Relaxed structures: P63mc CdS(10-10) on Immm CsO(011)

3 cells of CdS(10-10) on 4 of CsO(011), with [1-210] along [100]; the film is strained by +3.2% and −3.0% in the plane and −0.2% along its normal. The learned potential PET-MAD placed the film on the substrate, for up to three pairs of terminations. DFT then relaxed up to 6 Å on each side of the interface, with the rest of the substrate held and the rest of the film rigid, and the same atoms of each slab alone.

The interface (36 Cd, 32 Cs, 32 O and 36 S atoms), relaxed in r2SCAN+rVV10:
136
Lattice="4.2807 0 0 0 19.6747 0 0 0 53.76" pbc="T T F"
Cs 4.264 1.579 7.088
Cs 2.123 6.498 7.088
Cs 4.264 11.416 7.088
Cs 2.123 16.335 7.088
O 4.261 4.653 7.812
O 2.12 9.572 7.812
O 4.261 14.49 7.812
O 2.12 19.409 7.812
O 2.122 0.745 8.927
O 4.262 5.663 8.927
O 2.122 10.582 8.927
O 4.262 15.501 8.927
Cs 2.127 3.758 9.57
Cs 4.268 8.676 9.57
Cs 2.127 13.595 9.57
Cs 4.268 18.514 9.57
Cs 2.14 0.898 12.033
Cs 0 5.817 12.033
Cs 2.14 10.735 12.033
Cs 0 15.654 12.033
O 2.14 3.91 12.668
O 0 8.829 12.668
O 2.14 13.748 12.668
O 0 18.667 12.668
O 2.14 4.888 13.815
O 0 9.807 13.815
O 2.14 14.726 13.815
O 0 19.644 13.815
Cs 0 2.982 14.45
Cs 2.14 7.901 14.45
Cs 0 12.82 14.45
Cs 2.14 17.738 14.45
Cs 0 0.122 16.89
Cs 2.14 5.04 16.89
Cs 0 9.959 16.89
Cs 2.14 14.878 16.89
O 0 3.135 17.525
O 2.14 8.053 17.525
O 0 12.972 17.525
O 2.14 17.891 17.525
O 0 4.112 18.672
O 2.14 9.031 18.672
O 0 13.95 18.672
O 2.14 18.868 18.672
Cs 2.14 2.206 19.307
Cs 0 7.125 19.307
Cs 2.14 12.044 19.307
Cs 0 16.962 19.307
Cs 4.259 4.343 21.788
Cs 2.171 9.23 21.784
Cs 0.016 14.077 21.777
Cs 2.149 18.901 21.799
O 2.111 2.388 22.293
O 0.033 7.292 22.428
O 2.159 12.127 22.475
O 0.019 16.968 22.453
O 2.114 3.332 23.424
O 0.034 8.337 23.464
O 2.157 13.207 23.483
O 0.017 18.019 23.487
Cs 4.247 1.421 24.076
Cs 2.179 6.523 24.372
Cs 0.018 11.412 24.388
Cs 2.173 16.112 24.374
S 0.163 14.264 27.202
S 0.167 7.663 27.321
S 0.2 1.076 27.47
Cd 0.189 3.42 28.084
Cd 0.177 9.953 28.121
Cd 0.167 16.546 28.055
Cd 2.304 13.707 28.48
S 2.329 4.566 28.623
Cd 2.308 7.129 28.592
S 2.316 11.135 28.607
Cd 2.341 0.527 28.672
S 2.309 17.643 28.662
S 2.319 7.902 31.024
S 2.319 14.403 30.971
S 2.321 1.348 31.075
Cd 2.32 3.887 31.114
Cd 2.32 10.45 31.109
Cd 2.32 16.936 31.15
Cd 0.179 0.638 32.223
S 0.179 4.643 32.201
Cd 0.179 7.197 32.223
S 0.179 11.201 32.201
Cd 0.179 13.755 32.223
S 0.179 17.76 32.201
Cd 0.18 3.92 34.628
Cd 0.18 10.478 34.628
Cd 0.18 17.036 34.628
S 0.18 1.367 34.651
S 0.18 7.925 34.651
S 0.18 14.483 34.651
Cd 2.32 0.638 35.809
S 2.32 4.643 35.787
Cd 2.32 7.197 35.809
S 2.32 11.201 35.787
Cd 2.32 13.755 35.809
S 2.32 17.76 35.787
S 2.321 1.367 38.237
Cd 2.32 3.92 38.214
S 2.321 7.925 38.237
Cd 2.32 10.478 38.214
S 2.321 14.483 38.237
Cd 2.32 17.036 38.214
Cd 0.179 0.638 39.396
S 0.179 4.643 39.373
Cd 0.179 7.197 39.396
S 0.179 11.201 39.373
Cd 0.179 13.755 39.396
S 0.179 17.76 39.373
S 0.18 1.367 41.823
Cd 0.18 3.92 41.8
S 0.18 7.925 41.823
Cd 0.18 10.478 41.8
S 0.18 14.483 41.823
Cd 0.18 17.036 41.8
Cd 2.321 0.581 42.905
Cd 2.321 7.14 42.905
Cd 2.321 13.698 42.905
S 2.32 4.601 42.979
S 2.32 11.16 42.979
S 2.32 17.718 42.979
S 2.323 1.318 45.352
S 2.323 7.876 45.352
S 2.323 14.434 45.352
Cd 2.322 3.9 45.479
Cd 2.322 10.458 45.479
Cd 2.322 17.016 45.479
Cd 0.182 0.202 45.963
Cd 0.182 6.761 45.963
Cd 0.182 13.319 45.963
S 0.181 4.458 46.681
S 0.181 11.016 46.681
S 0.181 17.574 46.681

The strained slab of P63mc CdS(10-10) alone (36 Cd and 36 S atoms), relaxed in r2SCAN+rVV10:
72
Lattice="4.2807 0 0 0 19.6747 0 0 0 33.6" pbc="T T F"
S 0.185 1.218 7.131
S 0.184 7.776 7.132
S 0.184 14.334 7.132
Cd 0.186 3.52 7.849
Cd 0.186 10.078 7.849
Cd 0.186 16.637 7.849
Cd 2.325 0.656 8.329
Cd 2.325 7.214 8.329
Cd 2.325 13.772 8.329
S 2.326 4.636 8.466
S 2.326 11.194 8.466
S 2.326 17.753 8.466
S 2.324 1.355 10.831
S 2.324 7.914 10.831
S 2.324 14.471 10.831
Cd 2.323 3.89 10.906
Cd 2.323 10.448 10.906
Cd 2.323 17.006 10.906
Cd 0.183 0.67 12.011
S 0.183 4.675 11.988
Cd 0.183 7.228 12.011
S 0.183 11.233 11.988
Cd 0.183 13.786 12.011
S 0.183 17.791 11.988
S 0.184 1.398 14.438
Cd 0.183 3.951 14.415
S 0.184 7.956 14.438
Cd 0.183 10.509 14.415
S 0.184 14.514 14.438
Cd 0.183 17.067 14.415
Cd 2.323 0.67 15.597
S 2.323 4.675 15.574
Cd 2.323 7.228 15.597
S 2.323 11.233 15.574
Cd 2.323 13.786 15.597
S 2.323 17.791 15.574
S 2.324 1.398 18.024
Cd 2.324 3.951 18.002
S 2.324 7.956 18.024
Cd 2.324 10.509 18.002
S 2.324 14.514 18.024
Cd 2.324 17.067 18.002
Cd 0.183 0.67 19.183
S 0.183 4.675 19.16
Cd 0.183 7.228 19.183
S 0.183 11.233 19.16
Cd 0.183 13.786 19.183
S 0.183 17.791 19.16
S 0.184 1.398 21.61
Cd 0.183 3.951 21.588
S 0.184 7.956 21.61
Cd 0.183 10.509 21.588
S 0.184 14.514 21.61
Cd 0.183 17.067 21.588
Cd 2.324 0.613 22.692
Cd 2.324 7.171 22.692
Cd 2.324 13.729 22.692
S 2.324 4.633 22.766
S 2.324 11.191 22.766
S 2.324 17.749 22.766
S 2.327 1.349 25.139
S 2.327 7.908 25.139
S 2.327 14.466 25.139
Cd 2.326 3.931 25.267
Cd 2.326 10.489 25.267
Cd 2.326 17.048 25.267
Cd 0.186 0.234 25.75
Cd 0.186 6.792 25.75
Cd 0.186 13.35 25.75
S 0.185 4.489 26.469
S 0.185 11.048 26.469
S 0.185 17.606 26.469
